Relaxed point defects in Sb2Be5Te4 (Pnma)

Each is one defect in a periodic cell, named by the atoms that it adds and removes. Nearby atoms may have rearranged, and its site needn't be the most stable one. Unless it was free, the lattice is the bulk crystal's, which may come from another functional.

One interstitial H atom (Be80HSb32Te64, charge +1), loosely relaxed in r2SCAN+rVV10:
177
Lattice="0 8.0973 -5.7062 0 -8.0973 -5.7062 -44.4891 0 0" pbc="T T T"
Te -40.246 1.025 -10.661
Te -36.322 1.004 -10.632
Te -32.367 1.003 -10.624
Te -28.412 1.007 -10.627
Sb -44.4 0.982 -10.531
Sb -22.078 1.014 -9.505
Be -42.235 0.812 -9.379
Te -18.036 1.015 -9.324
Te -14.103 1.021 -9.345
Te -10.147 1.024 -9.345
Te -6.194 1.025 -9.339
Be -38.279 -3.051 -9.191
Be -42.215 -3.015 -9.202
Be -34.331 -3.047 -9.186
Be -30.378 -3.045 -9.181
Be -26.425 -3.039 -9.168
Sb -2.383 -3.014 -9.194
Be -38.276 0.997 -9.188
Be -34.33 1.001 -9.186
Be -30.378 1.004 -9.182
Be -26.426 1.009 -9.169
Sb -2.373 1.021 -9.198
H -42.707 2.102 -8.852
Sb -42.144 -1.008 -7.869
Be -18.067 -1.008 -7.946
Be -14.114 -1.002 -7.935
Be -10.163 -1 -7.933
Be -6.215 -0.998 -7.933
Be -2.31 -0.996 -7.904
Be -18.068 3.041 -7.946
Be -14.113 3.046 -7.935
Be -10.161 3.048 -7.933
Be -6.214 3.05 -7.935
Be -2.317 3.063 -7.942
Te -38.309 -5.065 -7.78
Te -34.349 -5.07 -7.775
Te -30.393 -5.068 -7.771
Te -26.459 -5.062 -7.791
Te -38.311 -1.024 -7.788
Te -34.35 -1.022 -7.774
Te -30.392 -1.019 -7.771
Te -26.459 -1.013 -7.791
Te -38.287 3.029 -7.792
Te -34.346 3.026 -7.775
Te -30.391 3.029 -7.77
Te -26.458 3.034 -7.792
Sb -42.157 3.37 -7.712
Sb -22.416 -5.058 -7.608
Sb -22.416 -1.011 -7.608
Sb -22.415 3.04 -7.608
Sb -0.178 -5.038 -6.677
Sb -0.19 -0.988 -6.664
Sb -0.249 3.077 -6.591
Te -16.082 -5.054 -6.489
Te -8.173 -5.051 -6.489
Te -4.238 -5.051 -6.47
Te -12.129 -5.05 -6.493
Te -16.083 -1.005 -6.489
Te -12.128 -1.002 -6.493
Te -8.174 -1.002 -6.488
Te -4.245 -0.996 -6.464
Te -16.082 3.043 -6.49
Te -12.127 3.047 -6.493
Te -8.17 3.046 -6.488
Te -4.236 3.049 -6.469
Sb -19.914 -5.056 -6.353
Sb -19.914 -1.009 -6.353
Sb -19.914 3.041 -6.352
Sb -19.914 7.089 -6.353
Be -36.311 -5.068 -6.336
Be -32.357 -5.071 -6.33
Be -28.408 -5.066 -6.326
Be -24.512 -5.064 -6.34
Be -40.289 -5.049 -6.342
Be -40.262 -1.016 -6.32
Be -36.311 -1.022 -6.338
Be -32.356 -1.022 -6.33
Be -28.409 -1.017 -6.325
Be -24.512 -1.016 -6.34
Be -40.179 2.989 -6.286
Be -36.298 3.027 -6.33
Be -32.355 3.027 -6.329
Be -28.407 3.032 -6.326
Be -24.511 3.033 -6.34
Be -40.27 7.088 -6.334
Be -36.309 7.076 -6.336
Be -32.355 7.075 -6.33
Be -28.408 7.079 -6.326
Be -24.512 7.082 -6.34
Sb -24.579 -7.087 -5.055
Be -19.982 -7.079 -5.067
Be -16.084 -7.078 -5.083
Be -12.137 -7.074 -5.082
Be -8.186 -7.073 -5.08
Be -4.231 -7.072 -5.088
Sb -24.58 -3.039 -5.054
Be -19.982 -3.031 -5.067
Be -16.084 -3.029 -5.083
Be -12.136 -3.025 -5.08
Be -8.186 -3.026 -5.08
Be -4.236 -3.026 -5.099
Sb -24.58 1.01 -5.055
Be -19.983 1.017 -5.067
Be -16.084 1.02 -5.083
Be -12.136 1.023 -5.081
Be -8.182 1.023 -5.079
Be -4.224 1.027 -5.088
Sb -24.579 5.058 -5.055
Be -19.982 5.066 -5.067
Be -16.084 5.068 -5.083
Be -12.136 5.072 -5.081
Be -8.184 5.072 -5.079
Be -4.228 5.078 -5.093
Te -40.264 -3.038 -4.943
Te -36.325 -3.043 -4.925
Te -32.367 -3.046 -4.918
Te -28.412 -3.041 -4.921
Te -40.257 0.995 -4.931
Te -36.322 1.003 -4.925
Te -32.366 1.003 -4.919
Te -28.413 1.008 -4.921
Te -40.274 5.062 -4.949
Te -36.324 5.054 -4.926
Te -32.366 5.052 -4.917
Te -28.411 5.056 -4.92
Sb -44.358 -3.018 -4.765
Sb -44.33 1.016 -4.74
Sb -44.351 5.114 -4.708
Sb -22.078 -3.037 -3.798
Sb -22.079 1.014 -3.799
Sb -22.078 5.06 -3.798
Te -18.036 -3.033 -3.618
Te -14.103 -3.028 -3.639
Te -10.146 -3.025 -3.638
Te -6.192 -3.024 -3.633
Be -42.238 -2.909 -3.568
Te -18.037 1.015 -3.618
Te -14.102 1.021 -3.639
Te -10.146 1.024 -3.639
Te -6.188 1.025 -3.631
Te -18.036 5.064 -3.618
Te -14.103 5.07 -3.639
Te -10.146 5.073 -3.638
Te -6.19 5.073 -3.632
Be -38.285 -3.035 -3.486
Be -34.331 -3.046 -3.481
Be -30.378 -3.046 -3.475
Be -26.426 -3.039 -3.462
Sb -2.375 -3.017 -3.515
Be -38.275 1.008 -3.478
Be -34.329 1.001 -3.48
Be -30.378 1.004 -3.475
Be -26.426 1.009 -3.463
Sb -2.359 1.034 -3.499
Be -42.219 1.052 -3.513
Sb -42.145 -0.95 -2.192
Be -18.067 -1.008 -2.24
Be -14.113 -1.003 -2.228
Be -10.162 -0.999 -2.227
Be -6.214 -0.998 -2.226
Be -2.318 -0.998 -2.226
Be -18.067 3.04 -2.239
Be -14.114 3.046 -2.229
Be -10.163 3.049 -2.227
Be -6.213 3.049 -2.225
Sb -42.152 3.061 -2.208
Be -2.298 3.056 -2.205
Te -38.307 -1.017 -2.076
Te -34.348 -1.023 -2.068
Te -30.391 -1.02 -2.066
Te -26.459 -1.014 -2.085
Sb -22.416 -1.011 -1.902
Sb -0.198 -1.042 -1.001
Te -16.083 -1.006 -0.783
Te -12.127 -1.002 -0.786
Te -8.174 -1.002 -0.782
Te -4.239 -0.998 -0.764

One interstitial H atom (Be80HSb32Te64, charge -1), loosely relaxed in r2SCAN+rVV10:
177
Lattice="0 8.0973 -5.7062 0 -8.0973 -5.7062 -44.4891 0 0" pbc="T T T"
Sb -24.575 0.935 -10.678
Te -40.277 1.007 -10.651
Te -36.341 1.007 -10.627
Te -32.381 1.018 -10.63
Te -28.414 0.959 -10.558
Sb -44.319 1.008 -10.462
Sb -22.053 1.026 -9.527
Te -18.024 1.017 -9.35
Te -14.088 1.014 -9.366
Te -10.125 1.013 -9.359
Te -6.17 1.012 -9.347
Be -30.418 -3.092 -9.161
Be -42.22 -3.045 -9.203
Be -38.311 -3.044 -9.19
Be -34.353 -3.047 -9.19
Be -26.433 -2.997 -9.229
Sb -2.332 -3.038 -9.211
Be -42.216 1.005 -9.202
Be -38.308 1.003 -9.189
Be -34.344 1.004 -9.191
Be -30.409 1.008 -9.165
Sb -2.337 1.01 -9.21
Be -26.44 0.922 -9.084
Be -18.072 -1.004 -7.962
Be -14.099 -1.01 -7.952
Be -18.063 3.042 -7.974
Be -14.1 3.039 -7.95
Sb -42.152 -1.019 -7.915
Be -10.136 -1.01 -7.943
Be -6.176 -1.011 -7.938
Be -2.269 -1.014 -7.921
Sb -42.153 3.03 -7.914
Be -10.136 3.039 -7.943
Be -6.176 3.038 -7.939
Be -2.267 3.036 -7.92
Te -38.328 -5.067 -7.78
Te -34.376 -5.066 -7.776
Te -30.381 -5.061 -7.75
Te -38.321 -1.02 -7.78
Te -34.37 -1.021 -7.775
Te -30.416 -1.03 -7.771
Te -38.323 3.03 -7.783
Te -34.371 3.032 -7.777
Te -30.411 3.036 -7.761
Te -26.463 3.038 -7.787
Te -26.46 -1.07 -7.725
Sb -22.393 -1.021 -7.655
Sb -22.412 3.035 -7.616
Sb -22.544 -5.056 -7.505
Sb -0.169 -5.06 -6.662
Sb -0.17 -1.022 -6.661
Sb -0.168 3.037 -6.66
Te -16.076 -5.057 -6.517
Te -12.112 -5.058 -6.509
Te -8.152 -5.059 -6.502
Te -4.216 -5.061 -6.476
Te -16.069 -1.011 -6.516
Te -12.11 -1.009 -6.508
Te -8.152 -1.011 -6.501
Te -4.216 -1.012 -6.474
Te -16.071 3.04 -6.512
Te -12.11 3.039 -6.508
Te -8.152 3.039 -6.501
Te -4.216 3.037 -6.476
Be -32.349 -5.063 -6.38
Sb -19.931 -5.057 -6.426
Be -24.465 -1.013 -6.357
Sb -19.916 -1.003 -6.363
Sb -19.902 3.045 -6.381
Be -24.469 7.095 -6.357
Sb -19.913 7.086 -6.364
Be -40.3 -5.067 -6.325
Be -36.335 -5.069 -6.339
Be -40.296 -1.019 -6.326
Be -36.332 -1.02 -6.333
Be -32.379 -1.018 -6.327
Be -28.446 -1.022 -6.31
Be -40.296 3.03 -6.327
Be -36.335 3.029 -6.336
Be -32.385 3.034 -6.326
Be -28.418 3.038 -6.32
Be -24.525 3.038 -6.34
Be -40.296 7.078 -6.326
Be -36.333 7.078 -6.333
Be -32.379 7.085 -6.328
Be -28.445 7.096 -6.311
Be -27.631 -5.057 -5.873
Be -25.224 -5.058 -5.892
Be -19.964 -7.057 -5.111
Be -16.077 -7.079 -5.106
Be -12.116 -7.081 -5.092
Be -8.151 -7.083 -5.088
Be -4.188 -7.084 -5.093
H -26.426 -5.057 -5.099
Be -19.962 -3.054 -5.111
Be -16.076 -3.034 -5.107
Be -12.115 -3.034 -5.093
Be -8.151 -3.034 -5.087
Be -4.186 -3.036 -5.093
Sb -24.559 1.003 -5.082
Be -19.993 1.027 -5.083
Be -16.079 1.013 -5.106
Be -12.117 1.016 -5.091
Be -8.15 1.015 -5.088
Be -4.188 1.013 -5.094
Sb -24.555 5.077 -5.085
Be -19.996 5.061 -5.08
Be -16.079 5.068 -5.106
Be -12.118 5.064 -5.092
Be -8.151 5.064 -5.086
Be -4.185 5.061 -5.093
Sb -24.571 -2.953 -4.977
Te -40.278 -3.041 -4.944
Te -36.341 -3.045 -4.922
Te -32.381 -3.046 -4.924
Te -28.417 -2.978 -4.852
Te -40.279 1.007 -4.945
Te -36.345 1.007 -4.922
Te -32.391 1.007 -4.924
Te -28.442 1.007 -4.931
Te -40.28 5.055 -4.945
Te -36.345 5.053 -4.923
Te -32.391 5.063 -4.925
Te -28.445 5.071 -4.93
Sb -44.321 -3.043 -4.756
Sb -44.321 1.01 -4.756
Sb -44.322 5.054 -4.757
Sb -22.048 -3.044 -3.817
Sb -22.079 1.084 -3.793
Sb -22.081 4.999 -3.787
Te -14.088 -3.036 -3.66
Te -10.126 -3.035 -3.653
Te -14.091 1.014 -3.659
Te -10.125 1.013 -3.654
Te -14.091 5.062 -3.659
Te -10.127 5.062 -3.653
Te -18.022 -3.034 -3.645
Te -6.168 -3.036 -3.641
Te -18.025 1.009 -3.644
Te -6.169 1.012 -3.641
Te -18.025 5.07 -3.644
Te -6.168 5.062 -3.641
Be -42.219 -3.044 -3.496
Be -38.308 -3.043 -3.483
Be -34.345 -3.04 -3.485
Be -30.41 -3.034 -3.457
Sb -2.333 -3.039 -3.504
Be -42.218 1.005 -3.497
Be -38.311 1.006 -3.483
Be -34.353 1.01 -3.483
Be -26.434 0.979 -3.517
Sb -2.338 1.009 -3.503
Be -30.417 1.067 -3.456
Be -26.44 -2.946 -3.383
Be -18.07 -1.012 -2.257
Te -26.428 3.043 -2.266
Be -18.07 3.041 -2.271
Sb -42.152 -1.019 -2.209
Be -14.099 -1.01 -2.246
Be -10.137 -1.009 -2.236
Be -6.176 -1.011 -2.231
Be -2.268 -1.014 -2.214
Sb -42.155 3.03 -2.208
Be -14.104 3.039 -2.243
Be -10.137 3.039 -2.237
Be -6.176 3.037 -2.232
Be -2.268 3.036 -2.215
Te -38.322 -1.018 -2.074
Te -34.371 -1.014 -2.069
Te -30.416 -0.993 -2.065
Te -26.461 -0.953 -2.023
Sb -22.395 -0.986 -1.947
Sb -0.169 -1.023 -0.953
Te -16.068 -1.007 -0.808
Te -12.111 -1.01 -0.801
Te -8.152 -1.011 -0.795
Te -4.215 -1.012 -0.768

One interstitial H atom (Be80HSb32Te64, atomic moments summing to 0.4 μB), loosely relaxed in r2SCAN+rVV10:
177
Lattice="0 8.0973 -5.7062 0 -8.0973 -5.7062 -44.4891 0 0" pbc="T T T"
Te -40.251 1.02 -10.63
Te -36.313 1.011 -10.623
Te -32.356 1.014 -10.623
Te -28.399 1.015 -10.625
Sb -44.376 1.038 -10.442
Sb -22.064 1.021 -9.509
Te -14.087 1.028 -9.357
Te -10.131 1.03 -9.36
Te -6.186 1.034 -9.357
Be -42.24 0.934 -9.293
Te -18.021 1.024 -9.333
Be -38.278 -3.041 -9.169
Be -34.33 -3.037 -9.183
Be -30.375 -3.034 -9.18
Be -26.416 -3.033 -9.172
Sb -2.381 -3.021 -9.222
Be -38.285 1.008 -9.174
Be -34.333 1.011 -9.183
Be -30.377 1.014 -9.182
Be -26.415 1.016 -9.172
Sb -2.399 1.029 -9.217
Be -18.045 -0.999 -7.953
Be -6.18 -0.99 -7.951
Be -2.292 -0.993 -7.951
Be -18.046 3.049 -7.954
Be -6.179 3.059 -7.952
Be -2.299 3.064 -7.963
Sb -42.128 -1.095 -7.894
Be -14.089 -0.996 -7.946
Be -10.135 -0.992 -7.943
H -42.124 1.286 -7.893
Be -14.089 3.053 -7.945
Be -10.133 3.054 -7.944
Te -38.291 -5.069 -7.773
Te -34.338 -5.06 -7.769
Te -30.382 -5.058 -7.768
Te -26.447 -5.057 -7.792
Te -38.282 -1.01 -7.772
Te -34.336 -1.011 -7.769
Te -30.38 -1.008 -7.768
Te -26.446 -1.008 -7.793
Te -38.287 3.038 -7.775
Te -34.337 3.036 -7.769
Te -30.381 3.039 -7.768
Te -26.447 3.041 -7.792
Sb -42.127 3.189 -7.798
Sb -22.401 -5.054 -7.617
Sb -22.401 -1.002 -7.616
Sb -22.401 3.043 -7.616
Sb -0.166 -5.059 -6.716
Sb -0.172 -0.975 -6.703
Sb -0.198 3.036 -6.668
Te -16.066 -5.047 -6.498
Te -12.113 -5.044 -6.505
Te -8.155 -5.04 -6.508
Te -4.223 -5.042 -6.488
Te -16.065 -0.998 -6.497
Te -12.115 -0.995 -6.505
Te -8.156 -0.995 -6.508
Te -4.226 -0.994 -6.487
Te -16.066 3.05 -6.498
Te -12.114 3.054 -6.505
Te -8.155 3.055 -6.507
Te -4.225 3.057 -6.486
Sb -19.896 -5.047 -6.362
Sb -19.896 -1 -6.363
Sb -19.896 3.05 -6.362
Sb -19.896 7.097 -6.363
Be -40.272 -5.062 -6.318
Be -36.314 -5.064 -6.329
Be -32.358 -5.059 -6.329
Be -28.403 -5.059 -6.327
Be -24.498 -5.056 -6.347
Be -40.262 -1.01 -6.326
Be -36.308 -1.013 -6.326
Be -32.356 -1.011 -6.329
Be -28.402 -1.01 -6.327
Be -24.498 -1.007 -6.347
Be -36.309 3.035 -6.327
Be -32.357 3.038 -6.329
Be -28.403 3.039 -6.326
Be -24.498 3.041 -6.347
Be -40.224 3.05 -6.273
Be -40.27 7.078 -6.306
Be -36.316 7.083 -6.33
Be -32.359 7.086 -6.33
Be -28.403 7.087 -6.327
Be -24.498 7.091 -6.347
Sb -24.565 -7.079 -5.058
Be -19.967 -7.072 -5.074
Be -16.062 -7.07 -5.091
Be -12.109 -7.067 -5.091
Be -8.157 -7.064 -5.098
Be -4.214 -7.065 -5.121
Sb -24.567 -3.03 -5.059
Be -19.964 -3.023 -5.074
Be -16.063 -3.021 -5.091
Be -12.109 -3.019 -5.091
Be -8.157 -3.016 -5.095
Be -4.207 -3.017 -5.114
Sb -24.564 1.019 -5.058
Be -19.967 1.026 -5.074
Be -16.062 1.027 -5.091
Be -12.108 1.031 -5.091
Be -8.155 1.032 -5.096
Be -4.208 1.03 -5.12
Sb -24.567 5.067 -5.059
Be -19.964 5.075 -5.073
Be -16.063 5.076 -5.092
Be -12.108 5.079 -5.09
Be -8.157 5.081 -5.096
Be -4.209 5.082 -5.115
Te -40.24 -3.034 -4.954
Te -36.314 -3.037 -4.915
Te -32.356 -3.034 -4.914
Te -28.4 -3.033 -4.919
Te -40.262 1.008 -4.943
Te -36.312 1.012 -4.917
Te -32.356 1.014 -4.916
Te -28.399 1.015 -4.918
Te -40.233 5.069 -4.918
Te -36.309 5.06 -4.915
Te -32.353 5.063 -4.915
Te -28.4 5.064 -4.919
Sb -44.363 -3.03 -4.781
Sb -44.326 1.002 -4.716
Sb -44.348 5.08 -4.737
Sb -22.061 -3.03 -3.801
Sb -22.064 1.02 -3.802
Sb -22.061 5.067 -3.801
Te -14.088 -3.021 -3.651
Te -10.132 -3.019 -3.651
Te -6.182 -3.016 -3.652
Te -14.086 1.028 -3.651
Te -10.13 1.03 -3.652
Te -6.181 1.033 -3.651
Te -14.088 5.075 -3.651
Te -10.131 5.08 -3.651
Te -6.184 5.082 -3.651
Be -42.236 -3.017 -3.604
Te -18.02 -3.024 -3.625
Te -18.022 1.024 -3.628
Te -18.02 5.073 -3.625
Be -38.293 -3.032 -3.474
Be -34.334 -3.037 -3.477
Be -30.377 -3.035 -3.474
Be -26.416 -3.033 -3.466
Sb -2.373 -3.009 -3.519
Be -42.208 0.977 -3.484
Be -38.294 1.009 -3.484
Be -34.334 1.012 -3.477
Be -30.377 1.015 -3.475
Be -26.414 1.016 -3.466
Sb -2.378 1.026 -3.527
Be -42.22 4.999 -3.534
Sb -42.112 -1.06 -2.18
Be -18.045 -0.999 -2.247
Be -14.089 -0.996 -2.24
Be -10.133 -0.993 -2.238
Be -6.177 -0.991 -2.246
Be -2.28 -0.984 -2.238
Sb -42.113 3.011 -2.187
Be -18.046 3.049 -2.248
Be -14.089 3.053 -2.239
Be -10.133 3.056 -2.238
Be -6.178 3.059 -2.246
Be -2.289 3.05 -2.249
Te -38.295 -1.007 -2.066
Te -34.34 -1.011 -2.063
Te -30.382 -1.008 -2.062
Te -26.447 -1.008 -2.086
Sb -22.401 -1.002 -1.91
Sb -0.158 -0.997 -0.983
Te -16.065 -0.998 -0.791
Te -12.114 -0.995 -0.799
Te -8.154 -0.994 -0.802
Te -4.222 -0.994 -0.782
